Relaxed point defects in Hg4BeSe5 (I-4)

Each is one defect in a periodic cell, named by the atoms that it adds and removes. Nearby atoms may have rearranged, and its site needn't be the most stable one. Unless it was free, the lattice is the bulk crystal's, which may come from another functional.

One interstitial Be atom (Be6Hg20Se25), loosely relaxed in r2SCAN+rVV10:
51
Lattice="0 9.3359 -5.9569 9.3359 0 -5.9569 -4.6679 -4.6679 -8.9354" pbc="T T T"
Hg 3.702 1.917 -17.822
Se -0.05 4.65 -16.329
Se 5.406 2.997 -16.094
Hg 2.662 -0.853 -14.889
Be 4.608 4.682 -14.872
Be 4.537 -4.502 -14.848
Hg 0.81 2.684 -14.752
Se 2.945 3.888 -13.616
Se 6.363 5.379 -13.634
Se -3.031 5.516 -13.628
Se 4.65 -0.022 -13.375
Se 0.741 -1.624 -13.188
Se -0.847 1.719 -12.995
Hg 5.978 7.417 -12.121
Hg 7.807 3.82 -11.971
Hg 5.606 -1.996 -11.854
Be -0.011 0.007 -11.872
Hg 3.827 2.028 -11.934
Hg -2.094 3.787 -11.87
Hg 1.859 -3.642 -11.847
Hg 2.054 5.608 -11.845
Se 1.743 0.741 -10.736
Se -1.666 -0.818 -10.6
Se 5.813 2.999 -10.474
Se 7.626 8.625 -10.518
Se -0.064 4.793 -10.42
Se 3.836 -2.983 -10.172
Se 3.751 6.296 -9.927
Hg 0.743 2.658 -9.188
Be 4.942 4.494 -9.153
Hg -0.904 -2.671 -8.859
Hg 2.691 -0.888 -8.92
Hg -2.744 0.918 -8.915
Hg 6.531 0.922 -8.904
Hg -0.979 6.785 -8.892
Hg 2.411 8.722 -8.672
Se 3.349 3.051 -8.303
Be 2.845 5.112 -8.336
Se 6.286 5.493 -7.668
Se 4.642 -0.041 -7.336
Se -0.738 1.635 -7.297
Se 0.845 -1.687 -7.167
Se 8.447 1.778 -7.226
Se 0.571 7.809 -7.075
Hg 2.343 5.616 -6.248
Be 0.005 -0.002 -5.982
Hg 3.611 2.082 -5.857
Se -1.704 -0.738 -4.725
Se 1.586 0.89 -4.672
Se 0.269 4.893 -4.501
Hg 0.82 2.876 -2.944

One interstitial Be atom (Be6Hg20Se25, charge +1, atomic moments summing to 0.7 μB), loosely relaxed in r2SCAN+rVV10:
51
Lattice="0 9.3359 -5.9569 9.3359 0 -5.9569 -4.6679 -4.6679 -8.9354" pbc="T T T"
Hg 3.75 1.973 -17.857
Se 0.004 4.655 -16.326
Se 5.451 3.007 -16.125
Hg 2.726 -0.891 -14.961
Be 4.637 4.682 -14.892
Be 4.598 -4.571 -14.829
Hg 0.91 2.628 -14.833
Se 2.963 3.894 -13.647
Se 6.359 5.396 -13.633
Se -2.995 5.47 -13.63
Se 4.66 -0.015 -13.403
Se 0.859 -1.609 -13.166
Se -0.816 1.67 -13.118
Hg 5.991 7.523 -12.239
Hg 3.753 1.997 -11.972
Hg 5.621 -1.984 -11.921
Be -0.008 0.007 -11.892
Hg -2.008 3.731 -11.903
Hg 7.551 3.739 -11.907
Hg 2.037 5.585 -11.878
Hg 1.94 -3.643 -11.822
Se 1.723 0.763 -10.716
Se -1.642 -0.8 -10.606
Se 7.635 8.613 -10.561
Se 5.579 2.984 -10.352
Se 0.008 4.673 -10.417
Se 3.896 -2.965 -10.173
Se 3.768 6.376 -9.97
Hg 2.599 -0.972 -8.959
Hg 0.867 2.593 -9.04
Be 4.818 4.554 -9.043
Hg -1.002 6.676 -9.03
Hg -0.909 -2.686 -8.88
Hg -2.733 0.937 -8.927
Hg 6.594 0.985 -8.924
Hg 2.516 8.783 -8.727
Be 2.726 5.459 -8.355
Se 3.213 3.447 -7.872
Se 6.349 5.48 -7.703
Se 4.585 0.032 -7.461
Se -0.784 1.649 -7.257
Se 0.814 -1.698 -7.157
Se 8.504 1.71 -7.226
Se 0.595 7.78 -7.219
Hg 2.065 5.691 -6.103
Be -0.035 -0.012 -5.988
Hg 3.839 1.738 -5.614
Se -1.723 -0.738 -4.718
Se 1.556 0.896 -4.692
Se 0.125 4.777 -4.499
Hg 0.902 2.849 -2.899
